Relaxed structures: Fm-3m ScS(100) on Pnma Sb2S3(100)

3 cells of ScS(100) on 1 of Sb2S3(100), with [011] along [010]; the film is strained by +4.3% and +1.6% in the plane and −0.7% along its normal. The learned potential PET-MAD placed the film on the substrate, for up to three pairs of terminations. DFT then relaxed up to 6 Å on each side of the interface, with the rest of the substrate held and the rest of the film rigid, and the same atoms of each slab alone.

The interface (39 S, 16 Sb and 15 Sc atoms), relaxed in r2SCAN+rVV10:
70
Lattice="3.8389 0 0 0 11.2201 0 0 0 48" pbc="T T F"
S 0.951 2.081 6.656
Sb 2.872 0.428 7.345
S 2.871 4.945 7.396
S 0.956 9.772 8.472
Sb 0.952 3.829 8.584
Sb 2.875 7.598 9.333
S 2.874 1.307 9.616
S 0.954 6.249 10.367
Sb 0.949 10.801 10.708
S 2.873 9.023 11.384
S 0.96 3.47 12.386
Sb 2.879 5.224 13.038
S 2.879 0.681 13.31
S 0.96 6.979 14.159
Sb 0.96 1.948 14.404
Sb 2.879 9.272 15.059
S 2.879 4.241 15.304
S 0.96 10.539 16.153
Sb 0.96 5.997 16.424
S 2.879 7.751 17.077
S 0.96 2.14 18.108
Sb 2.879 0.387 18.76
S 2.879 4.929 19.032
S 0.96 9.851 19.88
Sb 0.96 3.662 20.125
Sb 2.879 7.558 20.781
S 2.879 1.369 21.026
S 0.96 6.291 21.874
Sb 0.96 10.834 22.146
S 2.879 9.08 22.798
S 0.945 3.412 23.796
Sb 2.852 5.25 24.392
S 2.869 0.706 24.796
S 0.946 6.959 25.413
Sb 0.95 2.126 25.911
Sb 2.867 10.022 26.59
S 2.866 4.162 26.653
Sb 0.948 6.12 27.684
S 2.865 0.485 28.302
S 2.866 7.738 28.428
Sc 2.862 0.185 30.793
S 0.943 2.107 30.892
S 0.943 5.762 30.916
S 0.943 9.542 30.91
Sc 2.863 7.674 31
Sc 2.862 3.915 31.13
S 2.862 0.205 33.476
Sc 0.942 2.127 33.501
Sc 0.943 5.783 33.514
S 2.862 7.674 33.546
Sc 0.943 9.527 33.503
S 2.862 3.946 33.581
Sc 2.861 0.203 36.108
S 0.942 2.073 36.108
Sc 2.861 3.943 36.108
S 0.942 5.813 36.108
Sc 2.861 7.683 36.108
S 0.942 9.553 36.108
S 2.862 0.2 38.639
S 2.862 3.94 38.639
S 2.862 7.68 38.639
Sc 0.947 2.072 38.706
Sc 0.947 5.812 38.706
Sc 0.947 9.552 38.706
Sc 2.864 0.199 41.089
Sc 2.864 3.939 41.089
Sc 2.864 7.679 41.089
S 0.945 2.07 41.361
S 0.945 5.81 41.361
S 0.945 9.55 41.361

The strained slab of Fm-3m ScS(100) alone (15 S and 15 Sc atoms), relaxed in r2SCAN+rVV10:
30
Lattice="3.8389 0 0 0 11.2201 0 0 0 24" pbc="T T F"
S 0.941 2.075 6.71
S 0.94 5.815 6.71
S 0.94 9.555 6.71
Sc 2.86 0.205 7.033
Sc 2.86 3.944 7.032
Sc 2.859 7.684 7.032
Sc 0.941 2.074 9.381
Sc 0.941 5.817 9.381
Sc 0.94 9.556 9.381
S 2.86 0.205 9.474
S 2.86 3.946 9.474
S 2.86 7.686 9.474
Sc 2.859 0.208 12.003
S 0.94 2.078 12.003
Sc 2.859 3.948 12.003
S 0.94 5.818 12.003
Sc 2.859 7.688 12.003
S 0.94 9.558 12.003
S 2.86 0.205 14.534
S 2.86 3.946 14.534
S 2.86 7.686 14.534
Sc 0.945 2.078 14.602
Sc 0.945 5.818 14.602
Sc 0.945 9.558 14.602
Sc 2.862 0.204 16.985
Sc 2.862 3.944 16.985
Sc 2.862 7.684 16.985
S 0.943 2.075 17.257
S 0.943 5.815 17.257
S 0.943 9.555 17.257
